Relaxed structures: P6/mmm YGa2(10-11) on Pnma YScO3(001)

4 cells of YGa2(10-11) on 2 of YScO3(001), with [11-2-3] along [100]; the film is strained by +1.4% and −2.3% in the plane and +0.4% along its normal. The learned potential PET-MAD placed the film on the substrate, for up to three pairs of terminations. DFT then relaxed up to 6 Å on each side of the interface, with the rest of the substrate held and the rest of the film rigid, and the same atoms of each slab alone.

The interface (40 Ga, 84 O, 28 Sc and 48 Y atoms), relaxed in r2SCAN+rVV10:
200
Lattice="5.7148 0 0 0 15.7767 0 0 0 44.8" pbc="T T F"
O 2.092 0.181 6.866
O 2.09 3.762 6.863
O 2.092 8.069 6.866
O 2.09 11.65 6.863
O 0.326 5.915 7.132
O 0.326 13.804 7.132
Y 3.076 1.974 7.603
Sc 0.224 3.983 7.647
Y 2.609 5.918 7.635
Y 3.076 9.862 7.603
Sc 0.224 11.872 7.647
Y 2.609 13.807 7.635
Sc 0.224 7.848 7.652
Sc 0.224 15.736 7.652
O 5.346 1.972 7.899
O 5.346 9.86 7.899
O 4.062 4.486 8.719
O 4.067 7.343 8.722
O 4.062 12.374 8.719
O 4.067 15.231 8.722
O 1.082 4.363 9.41
O 1.086 7.458 9.41
O 1.082 12.252 9.41
O 1.086 15.346 9.41
O 2.532 1.971 9.678
O 2.532 9.86 9.678
Y 5.357 5.912 10.188
Y 5.357 13.8 10.188
Sc 2.9 3.961 10.354
Sc 2.902 7.87 10.355
Sc 2.9 11.849 10.354
Sc 2.902 15.758 10.355
Y 0.382 1.973 10.465
Y 0.382 9.862 10.465
O 3.196 5.916 11.056
O 3.196 13.805 11.056
O 4.611 0.572 11.394
O 4.612 3.376 11.394
O 4.611 8.46 11.394
O 4.612 11.264 11.394
O 1.756 0.532 12.027
O 1.756 3.413 12.027
O 1.756 8.42 12.027
O 1.756 11.301 12.027
O 0.326 5.916 12.35
O 0.326 13.805 12.35
Y 3.221 1.972 12.95
Y 3.221 9.86 12.95
Sc 0 0 13.052
Sc 0 3.944 13.052
Sc 0 7.888 13.052
Sc 0 11.832 13.052
Y 2.494 5.916 13.155
Y 2.494 13.805 13.155
O 5.389 1.972 13.754
O 5.389 9.86 13.754
O 3.959 4.476 14.078
O 3.959 7.357 14.078
O 3.959 12.364 14.078
O 3.959 15.245 14.078
O 1.102 4.476 14.735
O 1.102 7.357 14.735
O 1.102 12.364 14.735
O 1.102 15.245 14.735
O 2.531 1.972 15.059
O 2.531 9.86 15.059
Y 5.351 5.916 15.658
Y 5.351 13.805 15.658
Sc 2.857 0 15.761
Sc 2.857 3.944 15.761
Sc 2.857 7.888 15.761
Sc 2.857 11.832 15.761
Y 0.364 1.972 15.863
Y 0.364 9.86 15.863
O 3.183 5.916 16.463
O 3.183 13.805 16.463
O 4.613 0.532 16.786
O 4.613 3.413 16.786
O 4.613 8.42 16.786
O 4.613 11.301 16.786
O 1.756 0.532 17.444
O 1.756 3.413 17.444
O 1.756 8.42 17.444
O 1.756 11.301 17.444
O 0.326 5.916 17.767
O 0.326 13.805 17.767
Y 3.221 1.972 18.366
Y 3.221 9.86 18.366
Sc 0 0 18.469
Sc 0 3.944 18.469
Sc 0 7.888 18.469
Sc 0 11.832 18.469
Y 2.494 5.916 18.572
Y 2.494 13.805 18.572
O 5.389 1.972 19.171
O 5.389 9.86 19.171
O 3.959 4.476 19.494
O 3.959 7.357 19.494
O 3.959 12.364 19.494
O 3.959 15.245 19.494
O 1.176 4.498 20.134
O 1.126 15.213 20.087
O 1.115 7.369 20.179
O 1.07 12.344 20.163
O 2.523 1.984 20.482
O 2.549 9.856 20.473
Y 5.303 13.879 21.015
Sc 2.831 11.814 21.142
Sc 2.811 0.033 21.173
Sc 2.91 3.916 21.214
Y 5.421 5.857 21.152
Sc 2.881 7.863 21.183
Y 0.342 1.984 21.273
Y 0.389 9.867 21.262
O 3.127 13.788 21.809
O 3.239 5.926 21.935
O 4.623 0.425 21.998
O 4.843 3.707 22.036
O 4.556 11.227 22.21
O 4.649 8.438 22.282
O 1.509 0.503 22.78
O 1.773 8.536 22.812
O 1.687 11.373 22.866
O 1.847 3.372 22.955
O 0.173 13.797 23.204
O 0.509 5.962 23.384
Y 3.291 9.845 23.783
Sc 5.551 11.875 23.831
Y 2.349 13.641 23.825
Sc 5.364 15.773 23.834
Sc 5.702 3.917 23.865
Sc 0.12 7.967 23.874
Y 2.774 5.753 24.095
Y 2.628 1.661 24.242
O 4.846 2.051 24.415
O 3.547 15.275 24.633
O 5.58 9.935 24.658
O 3.651 11.979 24.679
O 4.089 7.436 24.93
O 4.387 4.669 25.205
Ga 2.47 7.843 26.325
Ga 1.629 3.835 26.376
Ga 0.548 15.676 26.42
Y 5.422 6.185 26.503
Y 0.937 10.33 26.578
Ga 3.858 12.033 26.627
Y 4.73 2.651 26.696
Ga 0.588 13.238 26.681
Y 3.466 14.905 26.823
Ga 1.917 1.638 27.3
Ga 3.737 9.659 27.595
Ga 2.532 5.68 27.652
Ga 0.17 8.752 28.854
Ga 1.74 12.775 28.908
Ga 4.508 4.863 28.995
Ga 3.271 0.963 29.161
Y 0.438 15.603 29.444
Y 1.733 3.67 29.538
Y 4.718 11.699 29.5
Y 3.208 7.625 29.6
Ga 1.846 10.429 29.739
Ga 0.372 6.513 29.843
Ga 3.242 14.438 29.907
Ga 4.637 2.673 29.994
Ga 0.398 2.018 31.739
Ga 1.827 5.963 31.739
Ga 3.256 9.907 31.739
Ga 4.684 13.851 31.739
Y 3.26 0.896 32.188
Y 4.689 4.84 32.188
Y 0.403 8.784 32.188
Y 1.832 12.729 32.188
Ga 1.837 3.719 32.64
Ga 3.266 7.663 32.64
Ga 4.694 11.607 32.64
Ga 0.408 15.551 32.64
Ga 3.332 3.113 34.426
Ga 4.761 7.057 34.426
Ga 0.474 11.001 34.426
Ga 1.903 14.946 34.426
Y 0.458 2 34.854
Y 1.887 5.944 34.854
Y 3.316 9.888 34.854
Y 4.745 13.832 34.854
Ga 3.382 0.853 35.365
Ga 4.811 4.797 35.365
Ga 0.525 8.742 35.365
Ga 1.953 12.686 35.365
Ga 4.877 0.242 37.264
Ga 0.591 4.186 37.264
Ga 2.02 8.131 37.264
Ga 3.448 12.075 37.264
Y 3.475 3.076 37.548
Y 4.904 7.02 37.548
Y 0.618 10.964 37.548
Y 2.047 14.909 37.548
Ga 0.903 1.822 37.962
Ga 2.332 5.766 37.962
Ga 3.76 9.71 37.962
Ga 5.189 13.654 37.962

The strained slab of P6/mmm YGa2(10-11) alone (40 Ga and 20 Y atoms), relaxed in r2SCAN+rVV10:
60
Lattice="5.7148 0 0 0 15.7767 0 0 0 25.6" pbc="T T F"
Ga 1.494 3.86 7.01
Ga 2.922 7.804 7.011
Ga 4.351 11.749 7.01
Ga 0.065 15.693 7.01
Y 4.609 2.619 7.401
Y 0.323 6.563 7.401
Y 1.752 10.507 7.401
Y 3.18 14.452 7.401
Ga 1.778 1.508 7.694
Ga 3.207 5.452 7.694
Ga 4.636 9.396 7.694
Ga 0.349 13.34 7.694
Ga 3.268 0.898 9.58
Ga 4.697 4.842 9.58
Ga 0.41 8.786 9.58
Ga 1.84 12.73 9.579
Y 1.854 3.714 10.107
Y 3.283 7.658 10.108
Y 4.712 11.602 10.107
Y 0.426 15.547 10.107
Ga 4.646 2.622 10.574
Ga 0.36 6.567 10.574
Ga 1.789 10.511 10.574
Ga 3.217 14.455 10.574
Ga 0.432 2.017 12.35
Ga 1.861 5.962 12.35
Ga 3.289 9.906 12.35
Ga 4.718 13.85 12.35
Y 3.294 0.895 12.8
Y 4.723 4.839 12.8
Y 0.437 8.783 12.8
Y 1.865 12.728 12.8
Ga 1.871 3.717 13.251
Ga 3.3 7.662 13.251
Ga 4.728 11.606 13.251
Ga 0.442 15.55 13.251
Ga 3.366 3.112 15.038
Ga 4.794 7.056 15.038
Ga 0.508 11 15.038
Ga 1.937 14.945 15.038
Y 0.492 1.998 15.465
Y 1.921 5.943 15.465
Y 3.35 9.887 15.465
Y 4.778 13.831 15.465
Ga 3.416 0.852 15.976
Ga 4.845 4.796 15.976
Ga 0.558 8.741 15.976
Ga 1.987 12.685 15.976
Ga 4.911 0.241 17.875
Ga 0.625 4.185 17.875
Ga 2.054 8.13 17.875
Ga 3.482 12.074 17.875
Y 3.509 3.075 18.16
Y 4.938 7.019 18.16
Y 0.652 10.963 18.16
Y 2.08 14.908 18.16
Ga 0.937 1.821 18.573
Ga 2.365 5.765 18.573
Ga 3.794 9.709 18.573
Ga 5.223 13.653 18.573
